Relaxed crystal structures

Rb2Cu2ThSe4 (C2/m), relaxed in r2SCAN:
{"group": "C2/m", "cell": {"a": 15.211, "b": 4.198, "c": 8.139, "beta": 109.26}, "sites": [["Rb", "4i", 0.1384, 0, 0.5652], ["Cu", "4i", 0.3213, 0, 0.012], ["Th", "2a", 0, 0, 0], ["Se", "4i", 0.2009, 0, 0.1665], ["Se", "4i", 0.478, 0, 0.2346]]}

Cs2Cu2ThS4 (C2/m), relaxed in r2SCAN:
{"group": "C2/m", "cell": {"a": 14.789, "b": 4.092, "c": 8.176, "beta": 108.63}, "sites": [["Cs", "4i", 0.1418, 0, 0.5653], ["Cu", "4i", 0.3221, 0, 0.0169], ["Th", "2a", 0, 0, 0], ["S", "4i", 0.1973, 0, 0.1463], ["S", "4i", 0.4761, 0, 0.2193]]}

Na2Cu2ThTe4 (C2/m), relaxed in r2SCAN:
{"group": "C2/m", "cell": {"a": 15.743, "b": 4.32, "c": 8.259, "beta": 114.17}, "sites": [["Na", "4i", 0.1333, 0, 0.5666], ["Cu", "4i", 0.3123, 0, 0.0001], ["Th", "2a", 0, 0, 0], ["Te", "4i", 0.2158, 0, 0.2057], ["Te", "4i", 0.4839, 0, 0.2577]]}

K2Cu2ThTe4 (C2/m), relaxed in r2SCAN:
{"group": "C2/m", "cell": {"a": 16.044, "b": 4.41, "c": 8.453, "beta": 109.77}, "sites": [["K", "4i", 0.1373, 0, 0.5641], ["Cu", "4i", 0.321, 0, 0.0076], ["Th", "2a", 0, 0, 0], ["Te", "4i", 0.2048, 0, 0.18], ["Te", "4i", 0.4781, 0, 0.2465]]}

Na2Cu2ThS4 (C2/m), relaxed in r2SCAN:
{"group": "C2/m", "cell": {"a": 14.316, "b": 3.926, "c": 7.425, "beta": 115.5}, "sites": [["Na", "4i", 0.1352, 0, 0.5735], ["Cu", "4i", 0.317, 0, 0.0117], ["Th", "2a", 0, 0, 0], ["S", "4i", 0.2147, 0, 0.1942], ["S", "4i", 0.4883, 0, 0.2563]]}

Na2Cu2ThSe4 (C2/m), relaxed in r2SCAN:
{"group": "C2/m", "cell": {"a": 14.751, "b": 4.069, "c": 7.644, "beta": 113.55}, "sites": [["Na", "4i", 0.1353, 0, 0.5727], ["Cu", "4i", 0.3135, 0, 0.0035], ["Th", "2a", 0, 0, 0], ["Se", "4i", 0.2135, 0, 0.2051], ["Se", "4i", 0.4832, 0, 0.2566]]}

Rb2Cu2ThS4 (C2/m), relaxed in r2SCAN:
{"group": "C2/m", "cell": {"a": 14.66, "b": 4.052, "c": 7.853, "beta": 109.5}, "sites": [["Rb", "4i", 0.1389, 0, 0.5644], ["Cu", "4i", 0.3202, 0, 0.0139], ["Th", "2a", 0, 0, 0], ["S", "4i", 0.2002, 0, 0.1607], ["S", "4i", 0.4765, 0, 0.2293]]}

K2Cu2ThSe4 (C2/m), relaxed in r2SCAN:
{"group": "C2/m", "cell": {"a": 15.062, "b": 4.157, "c": 7.911, "beta": 109.9}, "sites": [["K", "4i", 0.1375, 0, 0.5665], ["Cu", "4i", 0.3184, 0, 0.0094], ["Th", "2a", 0, 0, 0], ["Se", "4i", 0.2034, 0, 0.1792], ["Se", "4i", 0.4777, 0, 0.242]]}
